Relaxed crystal structures

Na2SnCl6 (R3), relaxed in PBEsol:
{"group": "R3", "cell": {"a": 6.766, "c": 18.396}, "sites": [["Na", "3a", 0, 0, 0.4962], ["Na", "3a", 0, 0, 0.6901], ["Sn", "3a", 0, 0, 0.0061], ["Cl", "9b", 0.2873, 0.2943, 0.0871], ["Cl", "9b", 0.7119, 0.6893, 0.9323]]}

K2GeCl6 (P63mc), relaxed in r2SCAN:
{"group": "P6_3mc", "cell": {"a": 6.869, "c": 11.527}, "sites": [["K", "2a", 0, 0, 0], ["K", "2b", "1/3", "2/3", 0.2609], ["Ge", "2b", "1/3", "2/3", 0.8876], ["Cl", "6c", 0.1735, 0.8265, 0.7736], ["Cl", "6c", 0.491, 0.509, 1.0034]]}

Rb2GeCl6 (P63mc), relaxed in r2SCAN:
{"group": "P6_3mc", "cell": {"a": 7.005, "c": 11.667}, "sites": [["Rb", "2a", 0, 0, 0], ["Rb", "2b", "1/3", "2/3", 0.25], ["Ge", "2b", "1/3", "2/3", 0.8758], ["Cl", "6c", 0.1764, 0.8236, 0.7629], ["Cl", "6c", 0.4884, 0.5116, 0.9905]]}

Rb2PbF6 (P63mc), relaxed in r2SCAN:
{"group": "P6_3mc", "cell": {"a": 6.253, "c": 9.618}, "sites": [["Rb", "2a", 0, 0, 0], ["Rb", "2b", "1/3", "2/3", 0.2361], ["Pb", "2b", "1/3", "2/3", 0.8401], ["F", "6c", 0.1677, 0.8323, 0.7326], ["F", "6c", 0.4873, 0.5127, 0.9694]]}

K2PbF6 (P-31c), relaxed in PBEsol:
{"group": "P-31c", "cell": {"a": 6.409, "c": 9.983}, "sites": [["K", "2b", 0, 0, 0], ["K", "2c", "1/3", "2/3", 0.25], ["Pb", "2d", "2/3", "1/3", 0.25], ["F", "12i", 0.0639, 0.3924, 0.635]]}

K2SnF6 (P31c), relaxed in r2SCAN:
{"group": "P31c", "cell": {"a": 6.067, "c": 9.174}, "sites": [["K", "2a", 0, 0, 0], ["K", "2b", "1/3", "2/3", 0.2296], ["Sn", "2b", "1/3", "2/3", 0.827], ["F", "6c", 0.1215, 0.7699, 0.716], ["F", "6c", 0.5384, 0.5742, 0.9537]]}

K2PbF6 (P31c), relaxed in r2SCAN:
{"group": "P31c", "cell": {"a": 6.274, "c": 8.872}, "sites": [["K", "2a", 0, 0, 0], ["K", "2b", "1/3", "2/3", 0.2497], ["Pb", "2b", "1/3", "2/3", 0.831], ["F", "6c", 0.0977, 0.7593, 0.7229], ["F", "6c", 0.5537, 0.5892, 0.97]]}

Rb2PbF6 (P31c), relaxed in r2SCAN:
{"group": "P31c", "cell": {"a": 6.271, "c": 9.598}, "sites": [["Rb", "2a", 0, 0, 0], ["Rb", "2b", "1/3", "2/3", 0.2364], ["Pb", "2b", "1/3", "2/3", 0.8396], ["F", "6c", 0.1497, 0.8129, 0.732], ["F", "6c", 0.5054, 0.5323, 0.969]]}

K2SnF6 (P-31c), relaxed in PBE0:
{"group": "P-31c", "cell": {"a": 6.357, "c": 9.934}, "sites": [["K", "2b", 0, 0, 0], ["K", "2c", "1/3", "2/3", 0.25], ["Sn", "2d", "2/3", "1/3", 0.25], ["F", "12i", 0.0786, 0.4066, 0.6388]]}

K2SnF6 (P42/mnm), relaxed in r2SCAN:
{"group": "P4_2/mnm", "cell": {"a": 5.524, "c": 11.214}, "sites": [["K", "4e", 0, 0, 0.3372], ["Sn", "2a", 0, 0, 0], ["F", "4f", 0.2529, 0.2529, 0], ["F", "8j", 0.3268, 0.3268, 0.3713]]}
